Relaxed surfaces of LaCa5Co6N6 (P21/m)

Miller indices refer to the conventional cell with roughly a = 10.7 Å, b = 7.1 Å, c = 7.2 Å, beta = 90.0°. A slab's termination, or an adsorbate's site, needn't be the most stable one. Unless it was free, the lattice is the bulk crystal's, which may come from another functional.

A (100) slab (20 Ca, 24 Co, 4 La and 24 N atoms), relaxed in r2SCAN with the first 36 atoms held:
72
Lattice="7.1375 0 0 0 7.1721 0 0 0 35.2771" pbc="T T F"
Ca 1.784 1.806 13.169
Ca 5.353 1.778 13.221
N 0 3.575 13.19
N 3.569 3.575 13.19
Ca 5.353 5.345 13.211
Ca 1.784 5.372 13.158
N 1.784 0.018 14.94
Co 3.574 7.169 14.944
Co 7.133 7.169 14.944
Co 3.587 3.544 14.965
Co 7.119 3.544 14.965
N 5.353 7.15 14.954
Ca 5.353 1.726 16.734
Ca 5.353 5.326 16.745
La 1.784 5.355 16.731
Ca 1.784 1.768 16.754
N 3.593 3.526 16.754
N 7.114 3.526 16.754
Co 0 3.564 18.541
Co 3.569 3.564 18.541
N 5.353 7.119 18.523
Co 0 7.151 18.541
Co 3.569 7.151 18.541
N 1.784 0.01 18.559
Ca 1.784 1.803 20.338
N 0.024 3.603 20.329
N 3.545 3.603 20.329
Ca 1.784 5.403 20.348
Ca 5.353 5.361 20.329
La 5.353 1.774 20.351
Co 0.019 3.585 22.118
Co 3.55 3.585 22.118
Co 0.005 7.132 22.138
Co 3.564 7.132 22.138
N 5.353 7.111 22.143
N 1.784 7.151 22.128
N 1.767 5.547 7.579
Co 0.001 6.419 7.632
Co 3.567 6.396 7.656
N 5.36 6.814 7.845
Co 0.53 4.122 8.067
Co 2.946 4.083 8.071
La 5.333 1.601 9.219
Ca 1.772 1.741 9.537
N 3.595 3.385 9.61
N 7.11 3.398 9.62
Ca 5.34 5.229 9.66
Ca 1.765 5.37 10.015
N 5.348 0.025 11.392
N 1.779 0.096 11.438
Co 3.57 0.072 11.421
Co 7.126 0.074 11.423
Co 3.593 3.455 11.403
Co 7.114 3.467 11.408
Ca 1.784 1.761 23.907
N 3.57 3.552 23.876
N 7.136 3.552 23.876
Ca 5.353 5.341 23.943
Ca 1.784 5.368 23.914
Ca 5.353 1.738 23.97
Co 3.57 3.549 25.653
Co 7.136 3.549 25.653
N 1.784 7.112 25.807
Co 3.574 7.135 25.812
N 5.353 7.147 25.798
Co 7.132 7.135 25.812
Ca 1.784 1.832 27.449
N 0.033 3.58 27.432
N 3.535 3.58 27.432
Ca 5.353 1.865 27.523
Ca 5.353 5.23 27.47
La 1.784 5.219 27.587

A (100) slab (20 Ca, 24 Co, 4 La and 24 N atoms, net moment 0.4 μB), relaxed in r2SCAN with the first 36 atoms held:
72
Lattice="7.1375 0 0 0 7.1721 0 0 0 35.2801" pbc="T T F"
Ca 5.353 1.747 13.14
La 1.784 5.376 13.137
Ca 1.784 1.789 13.159
N 3.593 3.548 13.159
N 7.114 3.548 13.159
Ca 5.353 5.348 13.15
Co 0 0 14.947
Co 3.569 0 14.947
Co 0 3.586 14.947
Co 3.569 3.586 14.947
N 5.353 7.14 14.929
N 1.784 0.032 14.965
Ca 1.784 1.824 16.743
N 0.024 3.625 16.734
N 3.545 3.625 16.734
Ca 5.353 5.383 16.734
La 5.353 1.796 16.757
Ca 1.784 5.425 16.754
N 1.784 0.001 18.534
Co 0.019 3.607 18.523
Co 3.55 3.607 18.523
N 5.353 7.133 18.548
Co 0.005 7.154 18.544
Co 3.564 7.154 18.544
Ca 1.784 1.806 20.277
Ca 5.353 1.778 20.329
N 0 3.575 20.298
N 3.569 3.575 20.298
Ca 5.353 5.345 20.319
Ca 1.784 5.372 20.267
N 1.784 0.018 22.048
Co 3.587 3.544 22.074
Co 7.119 3.544 22.074
N 5.353 7.15 22.063
Co 3.574 7.169 22.053
Co 7.133 7.169 22.053
N 1.767 5.605 7.575
Co 3.58 6.449 7.64
Co 7.103 6.469 7.63
N 5.335 6.817 7.781
Co 2.957 4.15 8.046
Co 0.525 4.154 8.037
Ca 5.336 1.657 9.213
Ca 1.776 1.76 9.446
N 3.604 3.398 9.573
N 7.106 3.405 9.579
Ca 5.335 5.257 9.629
Ca 1.752 5.369 9.979
N 5.344 0.017 11.35
Co 3.575 0.097 11.357
Co 7.113 0.1 11.359
N 1.775 0.161 11.356
Co 3.618 3.435 11.353
Co 7.091 3.447 11.358
N 3.588 3.528 23.845
N 7.118 3.528 23.845
Ca 5.353 1.704 23.891
Ca 1.784 1.755 23.886
La 1.784 5.375 23.88
Ca 5.353 5.35 23.882
Co 3.586 3.539 25.632
Co 7.12 3.539 25.632
Co 0.001 7.152 25.8
N 1.784 7.157 25.798
Co 3.568 7.152 25.8
N 5.353 7.163 25.786
Ca 1.784 1.883 27.444
N 3.603 3.525 27.414
N 7.103 3.524 27.414
Ca 5.353 5.272 27.418
Ca 1.784 5.24 27.522
La 5.353 1.883 27.582
